Relaxed structures from a DFT study of a Si dangling bond (backed by three Si) near the interface of ZrO2/SiO2 on Si(001)

They can include metastable forms and reference structures, such as a clean host or a free molecule. Learned potentials proposed many of the starting structures, and made any amorphous part.

A periodic cell (H7O260Si244Zr66, charge +1), relaxed in HSE06:
577
Lattice="10.8885 10.8885 0 -10.8885 10.8885 0 1.0815 -0.3679 38.1182" pbc="T T T"
O -2.557 8.093 0.238
O -8.037 13.607 0.173
O 2.856 13.612 0.21
O -2.56 18.997 0.246
Si -1.412 9.238 0.279
Si -6.872 14.738 0.287
Si 4.048 14.726 0.313
Si -1.416 20.155 0.284
Si 1.594 1.716 0.428
Si 2.012 7.044 0.384
Si -6.772 9.379 0.448
Si 4.104 9.393 0.445
Si 1.632 12.572 0.438
Si 2.02 17.932 0.381
Si -3.681 6.955 0.515
Si -3.737 17.92 0.501
Si -1.7 3.567 0.636
Si -3.485 12.558 0.627
Si 7.519 12.678 0.587
Si -1.84 14.358 0.959
Si 0.253 8.129 1.57
Si -8.06 10.93 1.635
Si 0.265 19.04 1.556
Si 3.028 5.452 1.733
Si 2.848 10.931 1.674
Si 8.494 10.904 1.735
Si -5.261 13.641 1.676
Si 5.688 13.658 1.684
Si 3.046 16.348 1.731
Si -2.573 5.372 1.824
Si -5.247 8.176 1.768
Si 5.625 8.223 1.794
Si -2.404 10.848 1.754
Si -2.568 16.355 1.8
Si 0.108 2.751 1.873
Si 0.153 13.641 1.891
Si -1.095 6.778 3.02
Si -9.35 9.528 3.022
Si 1.542 9.508 3.024
Si -6.634 12.242 3.015
Si 4.294 12.263 3.013
Si -1.063 17.702 3.026
Si 1.566 4.146 3.087
Si 4.351 6.786 3.14
Si -3.857 9.536 3.09
Si 7.051 9.581 3.079
Si -3.921 14.927 3.138
Si 1.592 15.059 3.101
Si -1.095 1.287 3.217
Si -3.955 4.096 3.185
Si -6.537 6.792 3.154
Si -1.113 12.159 3.211
Si -2.472 8.142 4.404
Si -7.969 8.182 4.409
Si 2.927 8.172 4.417
Si -5.256 10.9 4.411
Si 5.644 10.913 4.422
Si -7.959 13.62 4.404
Si 2.945 13.62 4.408
Si -2.469 19.057 4.397
Si -2.53 2.7 4.463
Si 0.222 5.476 4.463
Si -10.62 10.831 4.517
Si 0.279 10.821 4.515
Si -2.521 13.567 4.478
Si -5.201 16.349 4.525
Si 0.224 16.369 4.468
Si -5.236 5.457 4.561
Si -1.147 4.082 5.799
Si 4.286 4.067 5.803
Si -3.824 6.82 5.835
Si 1.577 6.831 5.804
Si -6.599 9.531 5.791
Si -1.145 9.49 5.816
Si 4.297 9.533 5.786
Si -3.906 12.232 5.812
Si 6.995 12.249 5.813
Si -9.276 12.252 5.817
Si 1.617 12.253 5.811
Si -1.143 14.972 5.799
Si 4.263 14.966 5.834
Si -3.808 17.714 5.82
Si 1.578 17.729 5.808
Si -1.136 20.384 5.824
Si 2.938 5.463 7.145
Si -2.515 10.873 7.142
Si 8.374 10.88 7.143
Si 0.222 2.72 7.159
Si -2.486 5.437 7.193
Si -5.219 8.181 7.165
Si 0.219 8.152 7.188
Si 5.672 8.177 7.157
Si -7.929 10.898 7.188
Si 2.961 10.896 7.185
Si -5.24 13.609 7.167
Si 0.223 13.605 7.159
Si 5.646 13.611 7.171
Si -2.485 16.327 7.191
Si 2.917 16.354 7.164
Si 0.216 19.04 7.194
Si -1.162 1.355 8.505
Si -3.88 4.075 8.529
Si 1.582 4.106 8.505
Si -6.587 6.803 8.52
Si 4.308 6.8 8.514
Si -9.309 9.522 8.528
Si -3.853 9.536 8.53
Si 1.58 9.521 8.524
Si 7.039 9.535 8.524
Si -1.165 12.241 8.502
Si -3.879 14.962 8.525
Si 1.568 14.995 8.517
Si -1.135 6.801 8.56
Si -6.567 12.259 8.551
Si 4.321 12.259 8.551
Si -1.134 17.687 8.565
Si 2.962 2.777 9.866
Si -5.233 5.439 9.891
Si 0.227 5.436 9.904
Si 5.657 5.438 9.889
Si -7.928 8.174 9.889
Si -2.513 8.168 9.907
Si 2.963 8.173 9.883
Si 8.374 8.168 9.907
Si -5.185 10.905 9.897
Si 0.177 10.86 9.856
Si 5.703 10.901 9.894
Si 11.065 10.861 9.858
Si -2.531 13.588 9.884
Si 8.357 13.588 9.885
Si 2.96 13.664 9.866
Si 0.218 16.321 9.915
Si 1.568 1.373 11.102
Si 1.567 12.26 11.102
Si -1.19 4.08 11.22
Si -3.893 6.809 11.249
Si 1.596 6.813 11.243
Si 6.995 6.808 11.249
Si -6.524 9.527 11.228
Si 4.365 9.525 11.226
Si -1.196 14.966 11.227
Si 1.593 17.701 11.247
Si 4.324 4.098 11.3
Si -1.175 9.531 11.292
Si 9.713 9.531 11.293
Si -3.855 12.24 11.317
Si 7.034 12.238 11.314
Si 4.322 14.987 11.3
Si -7.913 10.969 12.43
Si 2.975 10.967 12.429
Si 0.18 2.649 12.463
Si 0.179 13.535 12.464
Si -2.541 5.456 12.602
Si 2.973 5.511 12.636
Si 0.228 8.165 12.604
Si -2.545 16.345 12.606
Si 2.972 16.398 12.637
Si 0.226 19.054 12.606
Si -5.199 8.173 12.665
Si 5.689 8.172 12.665
Si -2.551 10.842 12.727
Si 8.337 10.842 12.726
Si -5.205 13.612 12.689
Si 5.683 13.611 12.687
Si 1.537 4.039 13.737
Si 1.536 14.926 13.737
Si -9.214 9.599 13.768
Si 1.675 9.598 13.768
Si -1.152 6.813 13.959
Si -6.606 12.199 13.959
Si -1.099 12.205 13.958
Si 4.282 12.198 13.958
Si 9.789 12.206 13.956
Si -1.153 17.701 13.961
Si -6.629 6.916 14.083
Si 4.259 6.916 14.083
Si -3.872 15.006 14.058
Si 7.019 15.005 14.054
Si -3.877 9.472 14.182
Si 7.011 9.471 14.181
Si 2.625 2.517 15.102
Si 0.049 5.175 15.095
Si 2.625 13.404 15.102
Si 0.049 16.062 15.096
Si 0.566 0.179 15.187
Si -2.161 2.961 15.223
Si -7.605 8.775 15.247
Si 3.283 8.774 15.247
Si 0.567 11.066 15.188
Si -2.162 13.849 15.224
Si -5.784 10.398 15.258
Si 5.104 10.398 15.257
Si -5.028 5.761 15.352
Si 5.859 5.761 15.354
Si -2.638 7.841 15.503
Si 8.249 7.841 15.504
O 1.567 1.389 15.622
O 1.567 12.276 15.623
O -1.045 4.079 15.689
O -1.045 14.967 15.69
O -3.817 6.759 15.791
O 7.07 6.76 15.794
H 0.831 5.797 16.184
H 0.832 16.685 16.184
O 3.039 3.325 16.446
O 3.04 14.212 16.445
O 0.325 10.245 16.586
O -2.713 13.088 16.558
O 8.175 13.089 16.558
O 0.325 21.135 16.586
O 2.502 8.659 16.714
H -5.503 10.826 16.657
H 5.385 10.826 16.656
O 2.502 19.549 16.714
O 5.134 5.401 16.765
O 5.137 16.289 16.764
O -1.973 8.098 16.989
O -1.974 18.986 16.989
Si 1.297 9.369 17.565
Si 1.296 20.258 17.564
Si 2.581 3.393 17.997
O -0.845 5.936 18.04
Si 2.582 14.281 17.996
O -4.41 14.437 17.951
O 6.479 14.437 17.952
O -0.843 16.824 18.038
O 1.07 4.009 18.125
Si -3.019 13.618 18.058
Si 7.869 13.617 18.058
O 1.07 14.896 18.124
Si 5.318 4.648 18.175
Si -1.093 7.524 18.24
Si 5.319 15.537 18.174
Si -1.092 18.412 18.239
O 0.346 8.26 18.252
O 0.346 19.149 18.251
O -1.661 3.5 18.527
O -1.661 14.389 18.527
O -8.246 12.803 18.615
O 2.645 12.803 18.616
O 3.828 4.208 18.666
Si -0.386 4.517 18.693
O -8.915 10.273 18.72
O 1.975 10.273 18.72
O 3.828 15.099 18.664
Si -0.385 15.405 18.691
O -3.401 12.41 19.033
O 7.487 12.41 19.034
O -4.954 5.57 19.354
O 5.934 5.57 19.355
Si -8.836 11.654 19.566
Si 2.054 11.653 19.566
O -1.857 7.773 19.675
O -1.857 18.659 19.674
O 0.548 1.247 19.954
O -4.246 10.117 20.046
O 6.64 10.118 20.049
O 0.55 12.135 19.953
O -0.18 4.748 20.269
Si -3.36 11.462 20.327
Si 7.527 11.463 20.329
O -0.18 15.638 20.267
O -1.775 11.146 20.541
O 9.112 11.148 20.543
Si -4.522 5.208 20.875
O -7.96 11.487 20.908
O 2.93 11.487 20.908
Si -4.523 16.097 20.876
Si -0.503 1.031 21.137
Si -0.502 11.918 21.135
O -3.075 4.565 21.157
O -3.076 15.455 21.157
Si -1.692 8.01 21.277
Si -1.691 18.899 21.276
Zr -4.918 8.827 21.364
Zr 5.97 8.828 21.367
O -5.613 15.062 21.517
O 5.276 15.063 21.516
O -4.543 6.675 21.578
O 6.344 6.676 21.578
O -0.522 8.964 21.669
O -3.831 12.129 21.712
O 7.056 12.13 21.715
O -0.521 19.854 21.665
O 3.251 5.777 21.767
O 3.25 16.666 21.765
Zr -1.177 4.479 21.887
Zr -1.177 15.366 21.885
O -0.861 2.42 21.957
O -6.756 8.251 21.98
O 4.131 8.251 21.977
O -0.86 13.308 21.955
O -1.573 6.604 22.13
O -3.043 8.587 22.075
O 7.846 8.586 22.074
O -1.57 17.494 22.131
O 2.846 3.171 22.239
O 2.848 14.058 22.239
Si 3.889 4.384 22.284
O 1.542 7.697 22.259
Si 3.89 15.273 22.283
O 1.542 18.585 22.258
O 0.162 0.295 22.422
O 0.163 11.183 22.421
Si 3.012 7.2 22.478
Si 3.011 18.087 22.478
O -5.506 10.293 22.66
O 5.381 10.294 22.663
Zr -7.76 11.938 22.826
Zr 3.131 11.937 22.826
O 0.385 4.813 23.235
Zr 0.686 9.24 23.213
O 0.386 15.7 23.232
Zr 0.686 20.13 23.211
Zr -3.319 6.65 23.403
O -8.308 9.978 23.368
O 2.582 9.979 23.37
Zr -3.319 17.539 23.401
Zr -4.315 11.768 23.609
Zr 6.574 11.768 23.613
O -6.019 12.838 23.669
O 4.869 12.837 23.675
O 1.598 1.834 23.821
O 1.599 12.722 23.82
O 3.852 4.604 23.938
O -4.428 5.037 23.946
O 3.852 15.494 23.937
O -4.427 15.927 23.945
Zr -0.461 1.56 24.05
O -2.043 4.893 24.02
Zr -0.46 12.448 24.048
O -2.042 15.782 24.018
O 3.339 7.22 24.145
O -5.012 7.63 24.147
O 5.877 7.632 24.145
O -2.48 12.906 24.095
O 8.406 12.907 24.098
O 3.338 18.108 24.144
Zr -6.458 9.219 24.229
Zr 4.431 9.221 24.233
Zr 1.844 3.846 24.254
Zr 1.846 14.734 24.252
Zr -0.474 6.043 24.827
O 0.564 7.852 24.781
O -0.252 10.641 24.848
O 10.634 10.64 24.848
Zr -0.472 16.934 24.818
O 0.564 18.742 24.778
O -2.177 7.459 24.872
O -2.178 18.35 24.87
O -4.662 10.177 24.983
O 6.224 10.179 24.988
Zr 5.026 5.95 25.103
Zr -3.382 14.528 25.141
Zr 7.505 14.529 25.146
Zr 5.025 16.837 25.105
O -7.182 11.217 25.194
O 3.706 11.216 25.2
O 0.106 3.086 25.357
O 0.108 13.974 25.357
O 1.368 5.497 25.557
O -4.32 12.594 25.62
O 6.569 12.594 25.625
O 1.367 16.387 25.552
Zr -6.361 13.1 25.816
Zr 4.528 13.097 25.823
O 2.705 3.035 25.995
O 2.705 13.925 25.995
Zr 2.133 7.327 26.135
O -7.187 8.776 26.135
O 3.704 8.775 26.139
O -5.303 14.92 26.062
O 5.582 14.918 26.063
Zr 2.131 18.216 26.134
O -4.197 6.288 26.46
O 6.691 6.295 26.459
O 3.746 6.04 26.639
O -2.289 9.78 26.629
O 8.596 9.783 26.626
O 3.743 16.93 26.64
O -1.117 6.016 26.706
O -1.111 16.909 26.7
Zr -2.592 7.596 26.883
Zr 8.294 7.604 26.878
Zr -0.37 10.435 26.911
Zr 10.516 10.435 26.912
Zr -4.082 10.667 26.86
Zr 6.804 10.673 26.866
O 1.467 0.797 27.005
O -2.907 3.764 27.047
O 1.282 9.143 27.01
Zr -7.863 10.48 27.03
Zr 3.028 10.477 27.037
O 1.471 11.687 27.011
O -2.904 14.655 27.041
O 1.281 20.032 27.008
O -0.959 1.475 27.171
O -0.956 12.365 27.166
Zr 0.933 2.741 27.258
Zr 0.935 13.628 27.257
O -6.184 11.802 27.463
O 4.709 11.799 27.468
O -4.399 8.851 27.697
O 6.491 8.856 27.706
Zr -4.392 4.926 28.025
Zr -4.391 15.819 28.02
O -0.911 7.955 28.133
O -0.91 18.853 28.12
O 1.887 6.881 28.189
O 1.874 17.761 28.186
O -0.503 3.94 28.331
O -3.635 12.043 28.298
O 7.257 12.042 28.31
O -0.505 14.83 28.34
O 2.246 3.776 28.453
Zr -2.005 13.388 28.535
Zr 8.885 13.392 28.543
O 2.246 14.656 28.455
Zr 3.357 5.483 28.637
O -5.98 14.579 28.608
O 4.908 14.577 28.611
Zr 3.352 16.366 28.635
O -2.862 6.195 28.679
O -2.852 17.079 28.676
Zr -0.931 5.89 28.876
Zr -0.92 16.788 28.851
O -5.693 6.41 28.99
O 5.201 6.416 28.989
O -8.09 9.685 29.014
O 2.8 9.689 29.022
O -0.268 10.346 29.013
O 10.622 10.348 29.017
Zr 0.833 8.531 29.123
Zr 0.834 19.423 29.122
Zr -5.296 12.774 29.341
Zr 5.597 12.778 29.354
O 0.883 1.894 29.535
Zr -5.11 8.344 29.539
Zr 5.771 8.351 29.548
O 0.874 12.786 29.541
O -3.594 14.36 29.557
O 7.295 14.357 29.567
O -5.492 10.506 29.802
O 5.394 10.512 29.817
O -7.171 12.407 30.035
O 3.717 12.414 30.043
O 0.152 6.976 30.263
O 0.141 17.865 30.258
Zr 2.338 2.978 30.357
O -1.671 12.732 30.424
O 9.234 12.75 30.437
Zr 2.331 13.866 30.367
O 2.862 5.122 30.521
O 2.843 16.007 30.518
O -3.505 8.25 30.551
O 7.374 8.232 30.558
Zr -7.289 10.369 30.672
Zr 3.593 10.377 30.684
Zr -0.015 11.384 30.742
Zr 10.881 11.384 30.747
O -1.334 4.637 30.942
O 0.93 9.38 31.04
O -1.336 15.479 31.022
O 0.935 20.266 31.038
O -6.445 8.505 31.077
O 4.44 8.514 31.094
O -5.038 13.363 31.419
O 5.858 13.372 31.43
Zr -2.98 14.146 31.551
Zr 7.922 14.139 31.57
O 1.944 0.88 31.777
O 1.943 11.771 31.776
O 1.073 3.698 31.861
O 1.083 14.573 31.898
Si -3.176 8.448 32.117
Si 7.712 8.431 32.123
O 3.535 3.417 32.217
Si -0.296 4.508 32.159
O 3.547 14.313 32.212
Si -0.284 15.375 32.227
O -3.808 4.942 32.274
Zr 0.275 7.903 32.315
O -3.83 15.826 32.263
Zr 0.276 18.785 32.312
O 2.427 7.232 32.44
O -1.711 7.902 32.379
O 2.433 18.121 32.433
O -1.71 18.774 32.378
O -3.428 9.994 32.502
O 7.459 9.974 32.508
O -1.002 10.989 32.461
O 9.882 10.979 32.455
Zr 2.53 5.202 32.636
Zr 2.542 16.093 32.636
Si -6.056 13.493 32.683
Si 4.836 13.498 32.693
O 0.352 5.843 32.78
O -3.027 12.645 32.837
O 7.841 12.618 32.828
O 0.367 16.734 32.792
O -4.355 7.613 32.946
O -7.692 9.859 32.878
O 3.181 9.869 32.904
O 6.537 7.602 32.963
Si 8.418 11.147 33.111
Si -2.467 11.165 33.108
O -6.648 12.028 33.073
O 4.232 12.037 33.084
O 4.752 5.975 33.175
Zr -6.81 7.987 33.152
Zr 4.07 7.99 33.162
Si -8.155 11.383 33.161
Si 2.722 11.398 33.17
O 4.756 16.861 33.156
O -1.081 3.612 33.295
Si -4.488 5.965 33.285
Si 6.397 5.956 33.291
O -1.016 14.515 33.418
O -5.455 14.189 34.034
O 5.425 14.196 34.048
O 0.304 8.715 34.133
O 0.301 19.6 34.129
O 1.917 0.795 34.489
O 1.886 11.745 34.479
O 2.431 5.231 34.6
O 2.437 16.105 34.602
O -3.684 5.853 34.702
O -2.611 10.976 34.733
O 8.28 10.964 34.736
O -3.658 16.707 34.693
Si -0.881 3.447 34.942
O 3.412 7.64 35.02
O 3.422 18.516 35.01
Si -0.866 14.341 35.051
O 0.638 2.891 35.308
O 3.495 2.522 35.538
O -1.247 4.911 35.512
O -1.624 7.464 35.455
O -2.055 13.384 35.548
O 8.821 13.395 35.468
O 0.633 13.793 35.508
O -1.615 18.335 35.454
Si 1.963 1.943 35.638
Si 2.445 6.472 35.63
Si -0.131 8.135 35.562
O 3.503 13.405 35.575
Si -5.772 13.674 35.557
Si 5.127 13.671 35.572
Si 2.453 17.352 35.627
Si -0.126 19.019 35.56
Si -2.397 6.059 35.677
O -4.667 12.467 35.722
O 6.224 12.459 35.713
Si 1.976 12.828 35.686
O -1.259 15.78 35.671
Si -2.407 16.948 35.702
Si -3.062 12.129 35.761
Si 7.836 12.135 35.752
O 0.942 6.992 35.943
O 0.95 17.876 35.933
O -0.083 9.213 36.813
O -5.454 14.676 36.812
O 5.447 14.661 36.833
O -0.085 20.096 36.809
O 1.882 1.234 37.097
O 2.881 5.9 37.093
O 1.927 12.054 37.116
O 2.88 16.783 37.093
O -3.028 5.997 37.174
O -3.1 16.953 37.177
O -2.745 11.622 37.262
O 8.164 11.673 37.258
H -0.136 3.631 37.43
H -5.037 9.589 37.363
H 5.834 9.597 37.355
O -6.771 7.882 38.086
O 4.109 7.887 38.1
